Relaxed structures from a DFT study of Bi on Si's site at the 30° Shockley partial in Si (Fd-3m)

They can include metastable forms and reference structures, such as a clean host or a free molecule. Learned potentials proposed many of the starting structures, and made any amorphous part.

The defect in the dipole's cell (BiSi575, charge +1), relaxed in r2SCAN:
576
Lattice="20.5541 -18.8822 0.9265 19.5229 18.8822 -0.7957 0 0 15.3992" pbc="T T T"
Si 11.999 9.016 -0.317
Si 27.567 9.825 -0.265
Si 16.501 5.886 -0.151
Si 25.381 6.674 -0.177
Si 25.362 9.022 -0.185
Si 14.238 9.8 -0.2
Si 14.273 12.167 -0.176
Si 16.55 3.53 -0.086
Si 23.223 3.533 -0.075
Si 23.171 5.885 -0.126
Si 18.726 6.666 -0.123
Si 18.709 9.022 -0.137
Si 20.932 9.806 -0.133
Si 20.942 12.162 -0.103
Si 23.161 12.949 -0.13
Si 16.512 12.951 -0.112
Si 23.197 15.305 -0.064
Si 21.016 2.741 -0.049
Si 16.575 15.31 -0.037
Si 18.814 16.107 -0.013
Si 12.379 -0.413 0.139
Si 18.91 -0.398 0.08
Si 14.55 0.386 0.066
Si 21.114 0.388 0.058
Si 25.741 -2.736 0.25
Si 12.421 -2.78 0.265
Si 28.042 -6.708 0.403
Si 10.288 -6.036 0.436
Si 10.284 -3.728 0.436
Bi 30.352 -3.424 0.38
Si 30.322 -6.089 0.513
Si 8.049 -6.726 0.556
Si 5.88 -2.774 0.672
Si 5.953 -0.394 0.85
Si 32.875 -2.637 0.873
Si 3.789 0.408 0.942
Si 39.558 -0.407 1.07
Si 37.369 0.401 1.123
Si 4.064 2.761 1.164
Si 6.333 3.524 1.244
Si 32.869 -0.31 1.298
Si 6.374 5.888 1.32
Si 33.121 3.612 1.436
Si 33.135 5.951 1.48
Si 8.625 6.635 1.52
Si 28.701 6.719 1.607
Si 28.688 9.057 1.631
Si 10.884 9.797 1.595
Si 9.186 -0.626 1.717
Si 10.95 2.69 1.68
Si 30.911 2.874 1.651
Si 13.139 5.872 1.682
Si 26.504 5.902 1.735
Si 15.362 9.025 1.74
Si 24.254 9.801 1.75
Si 24.347 2.749 1.849
Si 13.174 3.51 1.761
Si 26.544 3.55 1.786
Si 19.842 5.881 1.81
Si 15.368 6.663 1.759
Si 22.059 6.665 1.799
Si 22.039 9.017 1.788
Si 17.593 9.807 1.785
Si 24.255 12.149 1.776
Si 17.614 12.166 1.817
Si 19.842 12.952 1.832
Si 24.47 0.396 1.938
Si 17.678 2.743 1.861
Si 19.895 3.526 1.866
Si 19.895 15.309 1.906
Si 22.119 16.107 1.885
Si 15.595 -0.402 2.04
Si 22.267 -0.399 1.974
Si 28.816 -0.331 1.957
Si 11.246 0.365 2.036
Si 17.799 0.39 2.002
Si 17.967 -16.111 2.098
Si 20.193 -15.318 2.08
Si 20.17 -3.536 2.11
Si 15.722 -2.755 2.127
Si 22.386 -2.751 2.116
Si 20.24 -12.961 2.151
Si 15.824 -12.155 2.205
Si 22.47 -12.18 2.168
Si 15.822 -9.807 2.229
Si 22.483 -9.821 2.197
Si 18.038 -9.026 2.192
Si 24.716 -9.045 2.244
Si 18.013 -6.674 2.178
Si 24.7 -6.682 2.222
Si 13.57 -5.906 2.242
Si 20.23 -5.89 2.168
Si 13.525 -3.554 2.191
Si 26.854 -3.534 2.231
Si 11.388 -9.064 2.348
Si 26.934 -5.898 2.309
Si 9.17 -2.886 2.328
Si 30.9 0.613 2.274
Si 29.198 -9.866 2.407
Si 11.375 -6.727 2.371
Si 31.473 -6.71 2.507
Si 6.943 -5.957 2.5
Si 6.962 -3.619 2.547
Si 29.018 -2.627 2.473
Si 33.718 -5.923 2.668
Si 7.257 0.363 2.698
Si 33.813 -3.562 2.805
Si 36.062 -2.771 2.842
Si 2.72 -0.407 2.861
Si 0.53 0.4 2.915
Si 36.306 -0.411 3.048
Si 34.152 0.414 3.157
Si 7.478 2.702 3.152
Si 34.21 2.788 3.318
Si 32.029 6.72 3.425
Si 9.748 3.426 3.538
Si 29.794 3.721 3.542
Si 9.753 5.816 3.48
Si 29.789 6.029 3.542
Si 12.002 9.006 3.547
Si 11.992 6.63 3.584
Si 27.582 9.811 3.584
Si 14.317 2.732 3.728
Si 27.647 2.794 3.719
Si 16.495 5.881 3.701
Si 23.181 5.885 3.721
Si 18.721 6.664 3.727
Si 25.391 6.678 3.669
Si 18.708 9.021 3.713
Si 25.368 9.027 3.663
Si 14.237 9.803 3.656
Si 20.932 9.807 3.716
Si 14.263 12.172 3.688
Si 20.948 12.164 3.745
Si 16.505 12.95 3.747
Si 23.17 12.952 3.717
Si 21.024 2.743 3.799
Si 16.542 3.524 3.766
Si 23.231 3.531 3.773
Si 16.577 15.309 3.84
Si 23.219 15.309 3.782
Si 18.952 -0.396 3.917
Si 25.518 -0.393 3.91
Si 14.437 0.383 3.947
Si 21.155 0.391 3.896
Si 27.682 0.434 3.854
Si 18.809 16.107 3.851
Si 21.278 -16.115 3.998
Si 16.895 -15.304 4.049
Si 23.52 -15.323 4.023
Si 19.051 -2.749 4.025
Si 12.225 -0.431 4.046
Si 16.922 -12.95 4.113
Si 23.575 -12.964 4.096
Si 19.141 -12.169 4.086
Si 19.145 -9.813 4.114
Si 21.368 -9.033 4.118
Si 21.345 -6.678 4.102
Si 16.901 -5.892 4.104
Si 23.57 -5.898 4.132
Si 16.844 -3.541 4.05
Si 23.501 -3.542 4.07
Si 12.414 -2.776 4.122
Si 25.713 -2.742 4.118
Si 25.818 -12.191 4.161
Si 12.509 -9.832 4.244
Si 25.84 -9.824 4.183
Si 14.714 -9.028 4.164
Si 14.692 -6.68 4.155
Si 28.082 -9.048 4.302
Si 28.087 -6.668 4.257
Si 10.245 -5.915 4.292
Si 10.225 -3.555 4.299
Si 30.354 -3.456 4.328
Si 8.046 -6.726 4.407
Si 30.324 -5.848 4.357
Si 5.921 -2.793 4.514
Si 6.134 -0.431 4.637
Si 32.641 -2.72 4.675
Si 3.927 0.391 4.746
Si 30.939 0.615 4.726
Si 32.995 -0.391 5.036
Si 39.502 -0.406 4.963
Si 37.312 0.401 5.032
Si 4.085 2.755 5.003
Si 6.347 3.517 5.077
Si 6.385 5.885 5.16
Si 33.135 3.623 5.261
Si 33.14 5.958 5.327
Si 30.934 2.871 5.373
Si 8.631 6.641 5.364
Si 10.875 9.835 5.431
Si 10.923 2.676 5.546
Si 13.131 5.859 5.538
Si 28.696 6.725 5.505
Si 28.688 9.061 5.504
Si 13.16 3.493 5.618
Si 26.533 3.562 5.641
Si 26.496 5.911 5.595
Si 15.363 6.655 5.611
Si 22.06 6.665 5.644
Si 15.361 9.018 5.59
Si 22.038 9.017 5.635
Si 17.593 9.801 5.636
Si 24.252 9.8 5.598
Si 24.251 12.147 5.629
Si 28.986 -0.351 5.691
Si 17.682 2.744 5.707
Si 24.34 2.75 5.708
Si 19.897 3.528 5.712
Si 19.844 5.882 5.657
Si 17.617 12.16 5.666
Si 19.846 12.95 5.679
Si 22.132 16.108 5.728
Si 15.63 -0.403 5.844
Si 17.824 0.392 5.821
Si 24.435 0.396 5.83
Si 19.907 15.307 5.753
Si 20.188 -15.316 5.938
Si 22.24 -0.399 5.853
Si 17.96 -16.112 5.959
Si 20.237 -12.959 6.005
Si 22.467 -12.174 6.021
Si 22.485 -9.815 6.047
Si 18.038 -9.025 6.044
Si 18.011 -6.673 6.033
Si 20.227 -5.891 6.021
Si 13.531 -3.557 6.039
Si 20.163 -3.537 5.965
Si 15.726 -2.756 5.967
Si 22.374 -2.752 5.973
Si 11.089 0.345 5.987
Si 15.828 -12.151 6.051
Si 15.822 -9.804 6.08
Si 24.719 -9.035 6.095
Si 24.71 -6.672 6.07
Si 13.575 -5.909 6.084
Si 26.944 -5.88 6.148
Si 26.91 -3.513 6.062
Si 11.388 -9.066 6.173
Si 11.378 -6.73 6.171
Si 29.145 -2.684 6.15
Si 29.202 -9.858 6.252
Si 31.45 -6.662 6.322
Si 9.145 -2.875 6.305
Si 6.938 -5.959 6.354
Si 6.946 -3.623 6.425
Si 33.694 -5.899 6.525
Si 33.739 -3.53 6.617
Si 36.002 -2.762 6.684
Si 2.783 -0.405 6.659
Si 0.592 0.4 6.727
Si 7.092 0.393 6.651
Si 36.16 -0.398 6.939
Si 9.142 -0.623 6.961
Si 7.449 2.722 7.021
Si 33.954 0.426 7.051
Si 34.162 2.789 7.169
Si 9.747 5.826 7.331
Si 32.03 6.722 7.273
Si 9.733 3.438 7.393
Si 29.849 3.552 7.376
Si 29.831 5.912 7.385
Si 11.985 6.644 7.429
Si 11.995 9.025 7.382
Si 27.567 9.827 7.434
Si 16.502 5.885 7.55
Si 25.377 6.682 7.521
Si 25.361 9.028 7.514
Si 14.234 9.808 7.5
Si 14.262 12.176 7.524
Si 27.843 0.429 7.625
Si 14.333 2.729 7.574
Si 21.014 2.743 7.65
Si 27.657 2.776 7.551
Si 16.55 3.529 7.614
Si 23.22 3.535 7.623
Si 23.17 5.887 7.572
Si 18.727 6.665 7.576
Si 18.711 9.021 7.563
Si 20.933 9.805 7.566
Si 20.944 12.161 7.597
Si 23.162 12.949 7.569
Si 16.504 12.952 7.588
Si 23.203 15.304 7.636
Si 25.631 -0.392 7.725
Si 16.564 15.312 7.664
Si 18.807 16.107 7.687
Si 21.293 -16.114 7.842
Si 12.379 -0.414 7.839
Si 18.907 -0.398 7.778
Si 14.551 0.384 7.766
Si 21.11 0.39 7.756
Si 16.866 -15.314 7.902
Si 23.533 -15.324 7.863
Si 23.582 -12.965 7.939
Si 19.133 -12.173 7.937
Si 16.831 -3.539 7.903
Si 23.521 -3.536 7.908
Si 19.035 -2.75 7.875
Si 25.747 -2.743 7.945
Si 16.91 -12.957 7.964
Si 25.824 -12.195 8.005
Si 19.144 -9.816 7.964
Si 25.844 -9.826 8.029
Si 14.707 -9.032 8.015
Si 21.368 -9.033 7.968
Si 14.68 -6.683 8.008
Si 21.35 -6.676 7.951
Si 16.89 -5.892 7.956
Si 23.576 -5.894 7.978
Si 12.422 -2.78 7.965
Si 12.493 -9.815 8.095
Si 28.083 -9.044 8.147
Si 28.087 -6.663 8.1
Si 10.289 -6.035 8.135
Si 10.284 -3.727 8.136
Si 30.333 -3.445 8.134
Si 30.322 -5.838 8.203
Si 8.049 -6.725 8.255
Si 5.884 -2.774 8.371
Si 32.601 -2.712 8.537
Si 5.955 -0.393 8.55
Si 3.792 0.409 8.642
Si 39.556 -0.407 8.77
Si 37.365 0.399 8.825
Si 4.067 2.764 8.863
Si 6.334 3.528 8.943
Si 32.823 -0.371 8.984
Si 6.377 5.892 9.018
Si 33.117 3.614 9.133
Si 33.134 5.952 9.179
Si 8.627 6.643 9.217
Si 30.907 2.885 9.346
Si 28.699 6.723 9.305
Si 28.688 9.06 9.33
Si 10.876 9.833 9.278
Si 9.187 -0.627 9.416
Si 10.95 2.69 9.379
Si 13.14 5.869 9.375
Si 26.501 5.911 9.431
Si 15.361 9.027 9.437
Si 24.344 2.751 9.546
Si 13.175 3.508 9.459
Si 26.537 3.562 9.473
Si 19.842 5.881 9.51
Si 15.368 6.665 9.458
Si 22.059 6.665 9.5
Si 22.039 9.017 9.488
Si 17.593 9.807 9.484
Si 24.254 9.802 9.451
Si 24.256 12.149 9.477
Si 17.612 12.166 9.513
Si 19.841 12.952 9.53
Si 28.829 -0.365 9.63
Si 24.465 0.397 9.627
Si 17.678 2.743 9.562
Si 19.894 3.527 9.566
Si 19.9 15.309 9.599
Si 22.122 16.107 9.582
Si 15.595 -0.403 9.741
Si 22.262 -0.398 9.669
Si 11.247 0.364 9.736
Si 17.798 0.391 9.702
Si 17.967 -16.114 9.798
Si 20.193 -15.318 9.78
Si 20.163 -3.537 9.806
Si 15.722 -2.755 9.828
Si 22.375 -2.751 9.804
Si 20.24 -12.962 9.851
Si 15.823 -12.155 9.904
Si 22.47 -12.179 9.867
Si 15.821 -9.807 9.929
Si 22.484 -9.82 9.895
Si 18.037 -9.026 9.891
Si 24.717 -9.042 9.942
Si 18.012 -6.674 9.878
Si 24.703 -6.681 9.918
Si 13.57 -5.905 9.942
Si 20.228 -5.891 9.867
Si 13.525 -3.553 9.892
Si 26.892 -3.528 9.907
Si 30.891 0.625 9.95
Si 11.387 -9.062 10.048
Si 26.933 -5.891 9.993
Si 9.171 -2.886 10.028
Si 29.116 -2.697 9.965
Si 29.201 -9.857 10.099
Si 11.375 -6.725 10.071
Si 31.454 -6.665 10.161
Si 6.944 -5.957 10.2
Si 6.964 -3.619 10.247
Si 33.701 -5.905 10.366
Si 33.748 -3.54 10.445
Si 7.258 0.363 10.398
Si 36.019 -2.771 10.521
Si 2.721 -0.407 10.56
Si 0.531 0.4 10.613
Si 36.291 -0.416 10.742
Si 34.126 0.388 10.832
Si 7.478 2.703 10.851
Si 34.2 2.77 11.008
Si 32.028 6.722 11.122
Si 9.748 3.427 11.235
Si 29.791 3.727 11.237
Si 9.754 5.818 11.175
Si 29.787 6.034 11.241
Si 12.003 9.007 11.219
Si 11.992 6.631 11.272
Si 27.582 9.811 11.285
Si 14.318 2.732 11.427
Si 27.642 2.802 11.396
Si 16.495 5.881 11.399
Si 23.181 5.885 11.421
Si 18.721 6.664 11.427
Si 25.391 6.678 11.37
Si 18.708 9.021 11.411
Si 25.368 9.027 11.365
Si 14.235 9.808 11.351
Si 20.932 9.807 11.416
Si 14.259 12.18 11.375
Si 20.948 12.164 11.443
Si 16.503 12.952 11.442
Si 23.17 12.951 11.417
Si 27.665 0.444 11.496
Si 21.024 2.743 11.499
Si 16.542 3.524 11.466
Si 23.231 3.532 11.471
Si 16.575 15.311 11.506
Si 23.219 15.308 11.48
Si 18.808 16.107 11.535
Si 18.952 -0.396 11.617
Si 25.507 -0.389 11.6
Si 14.438 0.383 11.648
Si 21.155 0.391 11.594
Si 21.278 -16.115 11.697
Si 16.885 -15.311 11.745
Si 23.52 -15.323 11.722
Si 23.491 -3.545 11.749
Si 19.051 -2.749 11.725
Si 12.225 -0.431 11.746
Si 16.917 -12.956 11.811
Si 23.575 -12.964 11.795
Si 19.137 -12.172 11.784
Si 19.143 -9.816 11.813
Si 21.366 -9.036 11.816
Si 21.343 -6.68 11.801
Si 16.901 -5.892 11.804
Si 23.568 -5.901 11.825
Si 16.845 -3.54 11.751
Si 12.414 -2.776 11.823
Si 25.698 -2.741 11.769
Si 25.818 -12.192 11.86
Si 12.508 -9.83 11.943
Si 25.84 -9.825 11.88
Si 14.713 -9.027 11.864
Si 14.692 -6.679 11.855
Si 28.086 -6.67 11.941
Si 30.356 -3.46 11.923
Si 28.082 -9.049 11.996
Si 10.245 -5.915 11.993
Si 30.322 -5.85 12.044
Si 10.225 -3.555 12
Si 8.046 -6.726 12.108
Si 5.921 -2.793 12.214
Si 6.134 -0.432 12.336
Si 32.632 -2.72 12.366
Si 3.927 0.39 12.445
Si 30.936 0.629 12.4
Si 32.981 -0.391 12.732
Si 39.499 -0.407 12.657
Si 37.308 0.4 12.721
Si 4.084 2.753 12.702
Si 6.347 3.515 12.776
Si 6.384 5.882 12.858
Si 33.134 3.623 12.951
Si 33.14 5.959 13.023
Si 30.933 2.877 13.068
Si 8.631 6.636 13.061
Si 10.886 9.803 13.115
Si 10.922 2.677 13.244
Si 13.129 5.862 13.232
Si 28.697 6.723 13.206
Si 28.688 9.06 13.205
Si 28.95 -0.277 13.345
Si 13.159 3.495 13.315
Si 26.538 3.553 13.335
Si 26.499 5.905 13.294
Si 15.362 6.656 13.308
Si 22.061 6.664 13.345
Si 15.36 9.019 13.285
Si 22.038 9.016 13.336
Si 17.592 9.803 13.333
Si 24.253 9.798 13.299
Si 24.251 12.146 13.33
Si 17.683 2.744 13.407
Si 24.341 2.751 13.406
Si 19.898 3.528 13.412
Si 19.845 5.882 13.357
Si 17.617 12.162 13.36
Si 19.846 12.951 13.377
Si 19.902 15.308 13.445
Si 22.129 16.107 13.425
Si 15.63 -0.403 13.545
Si 17.825 0.392 13.522
Si 24.433 0.397 13.525
Si 20.186 -15.318 13.636
Si 28.99 -2.608 13.576
Si 22.239 -0.4 13.551
Si 17.958 -16.112 13.654
Si 20.235 -12.961 13.703
Si 15.828 -12.151 13.749
Si 22.465 -12.177 13.719
Si 22.481 -9.818 13.745
Si 18.038 -9.025 13.743
Si 18.011 -6.673 13.732
Si 20.228 -5.891 13.72
Si 13.532 -3.557 13.74
Si 20.167 -3.537 13.663
Si 26.83 -3.528 13.73
Si 15.728 -2.756 13.668
Si 22.381 -2.752 13.666
Si 11.088 0.345 13.686
Si 15.823 -9.804 13.779
Si 24.715 -9.042 13.792
Si 24.703 -6.679 13.768
Si 13.575 -5.909 13.785
Si 26.94 -5.895 13.833
Si 29.201 -9.864 13.946
Si 11.388 -9.067 13.874
Si 11.379 -6.731 13.872
Si 31.471 -6.703 13.983
Si 9.144 -2.875 14.006
Si 6.937 -5.96 14.055
Si 6.944 -3.623 14.125
Si 33.704 -5.905 14.228
Si 33.79 -3.533 14.279
Si 36.041 -2.761 14.365
Si 2.781 -0.406 14.357
Si 0.589 0.397 14.423
Si 7.091 0.392 14.351
Si 36.166 -0.395 14.633
Si 9.141 -0.623 14.661
Si 33.963 0.443 14.732
Si 7.448 2.721 14.721
Si 34.166 2.802 14.862
Si 9.746 5.824 15.031
Si 32.031 6.719 14.972
Si 9.733 3.437 15.092
Si 29.853 3.545 15.079
Si 29.832 5.907 15.086
Si 11.986 6.638 15.129
Si 27.833 0.425 15.328
Si 14.331 2.732 15.273
Si 27.659 2.773 15.255
Si 25.622 -0.388 15.425
Si 21.289 -16.117 15.54
Si 16.87 -15.31 15.599
Si 23.529 -15.329 15.562
Si 23.576 -12.972 15.638
Si 19.134 -12.172 15.637
Si 16.836 -3.539 15.603
Si 23.519 -3.537 15.61
Si 19.043 -2.751 15.577
Si 16.912 -12.954 15.663
Si 25.817 -12.21 15.704
Si 19.145 -9.815 15.664
Si 25.828 -9.845 15.728
Si 14.707 -9.033 15.715
Si 21.369 -9.033 15.668
Si 14.681 -6.683 15.708
Si 21.35 -6.676 15.651
Si 16.891 -5.892 15.656
Si 23.577 -5.895 15.678
Si 12.493 -9.818 15.794
Si 28.067 -9.082 15.848
